Relaxed structures: amorphous Co57B32P11

A learned potential made each cell by melting and quenching, and DFT then relaxed it at 0 K.

A cell of the glass, with its volume free (32 B, 57 Co and 11 P atoms), relaxed in r2SCAN:
100
Lattice="9.6658 0 0 0 9.6658 0 0 0 9.6658" pbc="T T T"
Co 0.584 0.059 0.021
P 4.124 1.274 0.022
Co 2.103 4.074 0.216
Co 6.972 5.007 0.223
Co 7.984 7.58 0.165
Co 7.218 0.505 0.362
P 4.317 4.359 0.353
P 9.26 5.809 0.396
P 2.29 6.125 0.894
Co 9.354 3.769 0.984
Co 4.658 6.581 0.975
P 1.407 2.173 1.117
P 7.434 2.837 1.13
Co 0.617 7.561 1.122
B 8.863 9.099 1.376
Co 2.649 0.255 1.467
B 4.219 8.555 1.481
P 6.728 6.578 1.683
Co 9.033 1.445 1.806
Co 3.658 2.614 1.782
Co 5.179 0.6 1.942
Co 5.649 4.216 2.178
Co 3.239 4.951 2.44
Co 0.752 5.44 2.485
P 7.197 0.045 2.578
Co 8.252 7.75 2.74
Co 2.961 7.475 2.762
Co 5.529 7.904 2.949
B 0.634 7.393 3.135
Co 7.848 3.335 3.189
B 4.623 6.172 3.192
Co 0.345 9.406 3.223
Co 1.705 1.895 3.285
B 8.686 5.035 3.39
B 5.021 2.881 3.594
P 2.503 9.525 3.63
B 3.268 3.193 3.695
Co 6.703 5.779 3.747
B 5.288 9.632 3.867
P 9.187 1.827 3.96
B 2.12 4.439 4.037
B 1.797 6.177 3.963
Co 6.441 1.545 4.232
Co 3.944 1.356 4.327
Co 0.352 3.784 4.423
B 6.316 3.752 4.438
Co 4.421 4.706 4.541
Co 9.474 6.301 4.612
B 9.121 8.231 4.627
Co 7.12 8.808 4.635
B 3.361 6.636 4.713
B 5.732 7.32 4.938
Co 1.564 7.955 4.862
Co 4.047 8.556 5.005
Co 7.995 4.567 5.389
Co 9.14 0.415 5.59
B 5.25 0.53 5.656
B 0.64 2.173 5.714
Co 2.498 3.109 5.696
Co 2.056 0.607 5.759
B 6.02 5.002 5.842
Co 2.007 5.546 5.911
Co 7.348 6.75 5.934
Co 5.122 2.899 6.031
B 7.023 0.487 6.061
Co 7.636 2.35 6.279
Co 4.539 6.428 6.342
B 3.655 1.536 6.527
B 9.629 5.766 6.457
B 3.753 4.518 6.661
Co 9.457 7.749 6.788
Co 5.92 8.545 6.804
Co 0.211 3.785 6.854
B 4.003 9.179 6.926
B 7.167 4.168 7.082
Co 2.43 7.866 7.086
B 9.21 1.837 7.283
P 0.763 0.045 7.444
Co 8.083 0.045 7.724
Co 5.422 1.05 7.671
B 6.274 2.821 7.734
B 2.002 4.166 7.737
B 7.621 7.648 7.737
Co 5.431 4.602 7.838
Co 8.266 5.674 7.937
B 4.158 7.582 8.049
Co 3.592 2.974 8.071
Co 2.839 0.477 8.167
Co 1.011 6.038 8.299
Co 3.423 5.696 8.497
Co 0.948 2.266 8.626
Co 8.121 3.084 8.598
Co 5.954 6.79 8.561
B 0.999 8.068 8.607
B 6.692 8.747 8.744
B 0.276 4.209 8.813
B 8.838 1.311 9.127
Co 4.895 8.962 9.317
Co 5.686 2.74 9.617
Co 2.744 7.94 9.577

A cell of the glass, with its volume free (32 B, 57 Co and 11 P atoms), relaxed in r2SCAN:
100
Lattice="9.691 0 0 0 9.691 0 0 0 9.691" pbc="T T T"
Co 5.963 6.124 0.041
Co 8.071 1.19 0.127
B 9.139 9.084 0.068
Co 2.24 2.764 0.199
B 2.626 8.999 0.203
Co 1.073 0.639 0.473
B 0.025 3.951 0.551
Co 3.392 4.857 0.599
Co 7.252 8.329 0.594
Co 1.046 5.697 0.652
Co 4.587 8.36 0.855
Co 7.535 3.541 0.982
P 2.914 6.932 1.097
Co 1.039 8.061 1.07
P 8.424 6.495 1.29
Co 3.467 0.802 1.398
B 4.874 2.213 1.405
B 1.581 4.045 1.696
P 5.236 4.284 1.691
Co 0.212 2.448 1.785
B 6.189 7.182 1.78
Co 6.048 0.594 1.904
Co 8.93 9.435 2.194
P 7.869 1.769 2.273
B 1.446 9.618 2.336
B 1.936 1.61 2.412
Co 6.912 5.439 2.408
Co 4.549 6.313 2.416
B 0.541 6.666 2.435
Co 9.394 4.836 2.453
Co 3.293 3.082 2.572
P 4.449 9.134 2.861
Co 6.03 2.769 3.021
Co 2.153 5.558 2.976
Co 6.571 8.366 3.339
B 1.135 3.619 3.534
Co 8.572 6.967 3.574
Co 1.066 8.128 3.624
Co 2.789 0.336 3.884
Co 0.439 1.024 3.904
Co 8.761 3.045 3.873
Co 7.691 0.788 4.237
B 8.932 8.907 4.198
B 2.148 2.189 4.29
P 7.844 4.92 4.279
P 3.988 5.692 4.396
Co 3.81 7.824 4.478
Co 5.338 0.559 4.641
Co 6.083 6.435 4.681
P 4.658 2.693 4.762
Co 0.457 5.285 4.802
Co 2.766 3.97 4.903
B 1.847 6.871 4.996
B 9.68 7.55 5.28
Co 6.819 3.011 5.372
B 5.521 8.194 5.476
B 1.589 0.983 5.589
B 8.594 2.053 5.553
Co 7.578 8.411 5.637
Co 0.746 2.865 5.802
B 6.716 4.938 5.899
B 4.033 9.196 5.927
Co 4.916 4.492 6.014
Co 2.007 8.685 5.955
Co 3.439 1.413 6.07
Co 9.48 0.301 6.19
Co 8.217 6.128 6.218
B 7.29 1.001 6.273
Co 3.116 6.019 6.432
B 1.664 4.617 6.523
B 9.596 4.678 6.578
B 9.213 8.028 6.922
Co 0.826 6.533 6.964
Co 5.78 9.495 6.962
Co 5.87 6.791 7.119
Co 5.568 2.305 7.219
B 2.501 7.581 7.541
Co 8.536 2.254 7.56
Co 3.07 3.653 7.559
Co 1.524 1.513 7.743
Co 6.888 4.552 7.839
B 6.971 1.123 8.037
B 8.785 5.332 8.037
Co 7.965 9.037 8.036
P 4.575 5.088 8.109
Co 3.474 9.309 8.062
Co 0.659 4.127 8.297
B 7.462 6.473 8.285
Co 0.984 8.766 8.255
P 3.681 1.76 8.375
B 9.508 0.722 8.47
P 5.651 8.287 8.698
Co 3.791 6.933 8.76
B 6.953 2.716 8.865
B 8.459 3.745 8.928
B 1.622 6.869 8.902
Co 9.144 7.084 9.042
Co 5.432 0.881 9.322
B 0.253 2.334 9.258
Co 5.141 3.383 9.384

A cell of the glass, with its volume free (32 B, 57 Co and 11 P atoms), relaxed in r2SCAN:
100
Lattice="9.6754 0 0 0 9.6754 0 0 0 9.6754" pbc="T T T"
B 1.628 3.427 0.003
B 8.608 4.313 0.083
Co 6.55 4.441 0.134
Co 4.798 6.424 0.055
Co 3.381 4.355 0.163
B 8.631 8.409 0.245
B 2.562 0.085 0.323
P 7.506 0.644 0.388
Co 0.839 8.784 0.373
Co 5.706 1.996 0.651
Co 8.501 6.323 0.652
Co 6.731 8.209 0.839
Co 1.128 1.572 1.002
B 2.583 2.878 1.33
Co 7.953 2.606 1.357
B 6.537 6.101 1.363
Co 2.935 8.032 1.36
Co 0.291 3.926 1.527
Co 1.727 5.888 1.645
B 7.849 4.717 1.788
Co 3.322 0.884 1.945
P 3.945 5.491 1.873
B 6.234 3.754 1.962
P 4.944 9.008 1.97
Co 8.969 0.291 2.109
Co 4.277 3.194 2.245
B 1.492 9.493 2.16
Co 9.578 7.657 2.332
B 5.151 1.28 2.521
B 9.446 5.602 2.615
Co 5.249 7.023 2.647
B 9.581 2.249 2.718
B 7.925 1.596 3.061
Co 7.564 6.34 3.11
Co 1.893 2.593 3.17
P 1.772 7.225 3.334
Co 6.349 2.445 3.417
Co 6.43 9.536 3.494
B 2.372 0.699 3.672
Co 8.518 3.897 3.661
Co 5.541 4.716 3.73
Co 3.458 8.678 3.736
P 8.413 8.671 3.938
Co 3.406 6.088 4.012
P 3.431 3.931 4.071
Co 1.198 4.861 4.192
Co 0.965 9.041 4.199
Co 4.228 1.498 4.289
B 0.44 2.943 4.546
Co 8.936 1.243 4.635
Co 9.293 6.71 4.665
B 1.22 1.348 4.781
P 5.407 6.538 4.891
P 4.992 9.321 5.22
P 6.052 3.313 5.407
Co 2.391 2.835 5.531
B 9.298 4.553 5.455
Co 7.301 5.357 5.534
Co 6.957 7.913 5.525
Co 6.543 1.175 5.646
B 2.449 5.998 5.816
Co 2.68 0.278 5.907
Co 4.153 4.816 6.055
Co 3.717 7.601 6.109
Co 9.096 8.856 6.156
P 1.479 7.936 6.296
Co 8.194 3.139 6.396
B 8.507 6.82 6.543
B 8.38 1.157 6.607
Co 0.732 5.723 6.589
Co 0.606 1.745 6.706
Co 4.457 2.203 6.81
B 0.252 3.868 7.087
B 7.373 9.549 7.086
B 2.541 1.8 7.271
Co 5.677 6.428 7.336
Co 5.461 9.23 7.315
Co 6.087 3.996 7.434
Co 2.19 3.792 7.686
B 3.704 0.51 7.756
Co 8.18 5.401 7.94
Co 2.92 6.118 7.977
Co 6.954 1.694 8.105
B 4.234 7.694 8.136
Co 7.624 7.854 8.051
B 4.489 4.856 8.227
Co 0.244 7.409 8.206
Co 2.475 8.581 8.187
B 7.697 3.483 8.433
Co 8.899 0.217 8.454
B 5.092 1.301 8.541
P 1.244 0.841 8.603
Co 9.52 2.808 8.817
B 4.894 3.2 8.84
B 5.801 7.925 8.806
Co 0.802 5.194 9.05
Co 3.253 1.963 9.207
B 6.733 6.418 9.206
Co 4.501 9.327 9.543
B 1.768 6.968 9.591

A cell of the glass, with its volume free (32 B, 57 Co and 11 P atoms), relaxed in r2SCAN:
100
Lattice="9.6711 0 0 0 9.6711 0 0 0 9.6711" pbc="T T T"
Co 2.373 4.126 0.116
Co 9.108 1.666 0.459
Co 6.657 1.884 0.66
Co 8.575 8.909 0.711
B 1.277 1.666 1.048
Co 4.223 5.66 1.058
Co 0.111 3.947 1.157
B 7.868 4.976 1.257
B 6.082 6.238 1.338
Co 2.665 7.822 1.251
B 0.633 8.054 1.382
B 4.317 9.19 1.445
B 2.605 0.462 1.496
B 7.914 3.182 1.546
B 7.027 7.684 1.576
Co 9.052 6.483 1.706
P 3.876 3.703 1.765
Co 4.501 1.494 1.943
Co 6.09 4.267 1.96
Co 6.366 9.54 1.974
Co 2.022 5.466 2.156
P 8.266 0.865 2.341
Co 0.698 0.226 2.384
Co 2.256 2.488 2.51
Co 4.955 7.606 2.469
Co 6.888 2.304 3.143
Co 8.356 4.367 3.136
Co 8.292 8.349 3.09
Co 3.093 9.313 3.243
Co 6.842 6.33 3.318
Co 0.98 7.574 3.26
P 0.864 4.1 3.404
P 3.063 7.04 3.574
Co 9.443 2.184 3.799
Co 4.427 3.167 3.781
B 6.392 8.55 3.847
Co 4.595 5.52 3.865
P 9.058 6.287 3.967
B 3.198 1.557 4.138
B 6.485 4.16 4.086
Co 5.202 0.627 4.216
Co 7.686 0.471 4.546
P 9.637 9.017 4.699
Co 1.753 5.64 4.794
B 5.901 2.523 4.874
Co 2.03 3.089 4.909
Co 4.803 7.885 4.946
Co 1.533 0.724 5.082
B 3.448 0.079 5.194
B 5.984 6.142 5.255
Co 7.782 5.239 5.372
Co 7.564 7.713 5.449
Co 2.188 8.019 5.417
Co 7.728 2.777 5.597
B 6.315 9.192 5.729
Co 5.478 4.246 5.913
B 6.23 1.214 5.994
Co 4.204 2.099 5.958
P 0.302 2.324 5.958
P 3.264 4.511 5.979
P 0.48 6.583 6.37
B 2.385 9.481 6.677
Co 0.105 8.622 6.846
Co 4.548 9.565 6.835
Co 7.88 0.558 7.02
P 4.673 7.289 7.032
B 7.469 4.09 7.112
Co 6.514 6.021 7.268
B 8.213 7.194 7.383
Co 2.27 3.118 7.493
B 4.351 3.42 7.524
Co 1.143 1.056 7.601
Co 6.223 2.319 7.649
Co 1.777 5.476 7.554
Co 8.935 5.34 7.697
Co 6.46 8.401 7.709
Co 9.121 2.847 7.834
B 4.239 1.741 7.994
B 5.846 4.285 8.018
Co 4.158 5.428 8.02
Co 2.867 7.97 8.045
B 3.02 0.379 8.144
B 8.304 8.591 8.41
B 9.157 0.402 8.558
B 7.76 1.632 8.654
B 0.595 4.278 8.742
Co 0.395 7.213 9.134
B 1.037 2.644 9.226
Co 5.114 0.422 9.309
Co 7.414 3.969 9.284
B 5.808 5.433 9.398
P 2.543 6.243 9.428
Co 4.837 3.242 9.508
Co 7.474 6.77 9.461
Co 2.904 1.706 9.585
Co 4.987 7.631 9.584
B 3.319 9.215 9.641
B 9.088 5.411 9.657
B 6.679 8.784 9.663
Co 1.233 9.496 9.665
